Relaxed crystal structures

Fe5ZrO8 (R3m), relaxed in r2SCAN:
{"group": "R3m", "cell": {"a": 6.088, "c": 14.497}, "sites": [["Zr", "3a", 0, 0, 0.374], ["Fe", "3a", 0, 0, 0.6217], ["Fe", "3a", 0, 0, -0.0212], ["Fe", "9b", 0.4965, 0.5035, 0.4969], ["O", "3a", 0, 0, 0.236], ["O", "3a", 0, 0, 0.7527], ["O", "9b", 0.1535, 0.8465, 0.0775], ["O", "9b", 0.8325, 0.1675, 0.909]]}

Fe3O4 (R-3m), relaxed in r2SCAN:
{"group": "R-3m", "cell": {"a": 5.95, "c": 14.3}, "sites": [["Fe", "3a", 0, 0, 0], ["Fe", "6c", 0, 0, 0.3757], ["Fe", "9d", 0.5, 0, 0.5], ["O", "6c", 0, 0, 0.2432], ["O", "18h", 0.161, 0.839, 0.0843]]}

YFe5O8 (F-43m), relaxed in r2SCAN:
{"group": "F-43m", "cell": {"a": 8.604}, "sites": [["Y", "4a", 0, 0, 0], ["Fe", "4c", 0.25, 0.25, 0.25], ["Fe", "16e", 0.6245, 0.6245, 0.6245], ["O", "16e", 0.3796, 0.3796, 0.3796], ["O", "16e", 0.8596, 0.8596, 0.8596]]}

Fe13Zr2O20 (I-4), relaxed in r2SCAN:
{"group": "I-4", "cell": {"a": 13.448, "c": 8.491}, "sites": [["Zr", "8g", 0.4003, 0.202, -0.0021], ["Fe", "2a", 0, 0, 0], ["Fe", "2c", 0, 0.5, 0.25], ["Fe", "8g", 0.1984, 0.0944, 0.247], ["Fe", "8g", 0.4962, 0.2511, 0.6234], ["Fe", "8g", 0.3105, 0.1569, 0.608], ["Fe", "8g", 0.4448, 0.1013, 0.3808], ["Fe", "8g", 0.3478, 0.3008, 0.3776], ["Fe", "8g", 0.0932, 0.0476, 0.635], ["O", "8g", 0.2998, 0.1496, 0.3708], ["O", "8g", 0.492, 0.2468, 0.3823], ["O", "8g", 0.3496, 0.3019, 0.6221], ["O", "8g", 0.4498, 0.1023, 0.6237], ["O", "8g", 0.0994, 0.048, 0.3866], ["O", "8g", 0.2929, 0.1485, 0.8644], ["O", "8g", 0.5081, 0.2538, 0.8623], ["O", "8g", 0.3454, 0.3084, 0.1307], ["O", "8g", 0.455, 0.0942, 0.1308], ["O", "8g", 0.1007, 0.0501, 0.8681]]}

Fe5ZrO8 (R3m), relaxed in HSE06:
{"group": "R3m", "cell": {"a": 6.069, "c": 14.828}, "sites": [["Zr", "3a", 0, 0, 0.374], ["Fe", "3a", 0, 0, 0.6299], ["Fe", "3a", 0, 0, -0.0078], ["Fe", "9b", 0.4973, 0.5027, 0.5011], ["O", "3a", 0, 0, 0.2405], ["O", "3a", 0, 0, 0.7581], ["O", "9b", 0.1554, 0.8446, 0.0809], ["O", "9b", 0.8366, 0.1634, 0.9218]]}

Fe4ZrO8 (C2), relaxed in r2SCAN:
{"group": "C2", "cell": {"a": 9.198, "b": 6.089, "c": 6.927, "beta": 131}, "sites": [["Fe", "2a", 0, 0, 0], ["Fe", "2b", 0, 0.7457, 0.5], ["Fe", "4c", 0.1953, 0.2463, 0.5055], ["Zr", "2a", 0, 0.491, 0], ["O", "4c", 0.0053, 0.7557, 0.2032], ["O", "4c", 0.039, 0.2405, 0.8401], ["O", "4c", 0.207, 0.9754, 0.6573], ["O", "4c", 0.2086, 0.5203, 0.6523]]}

Ga4ZrO8 (R-3m), relaxed in r2SCAN:
{"group": "R-3m", "cell": {"a": 5.961, "c": 14.062}, "sites": [["Zr", "3b", 0, 0, 0.5], ["Ga", "3a", 0, 0, 0], ["Ga", "9d", 0.5, 0, 0.5], ["O", "6c", 0, 0, 0.2303], ["O", "18h", 0.1581, 0.8419, 0.087]]}

Mn5ZrO8 (C2221), relaxed in r2SCAN:
{"group": "C222_1", "cell": {"a": 8.585, "b": 8.386, "c": 9.124}, "sites": [["Zr", "4a", 0.7606, 0, 0], ["Mn", "4b", 0, 0.2438, 0.25], ["Mn", "8c", 0.3718, 0.6247, 0.6213], ["Mn", "8c", 0.1282, 0.3826, 0.6242], ["O", "8c", 0.1464, 0.6289, 0.6198], ["O", "8c", 0.3727, 0.3958, 0.6184], ["O", "8c", 0.6061, 0.6294, 0.6299], ["O", "8c", 0.3765, 0.8618, 0.6248]]}
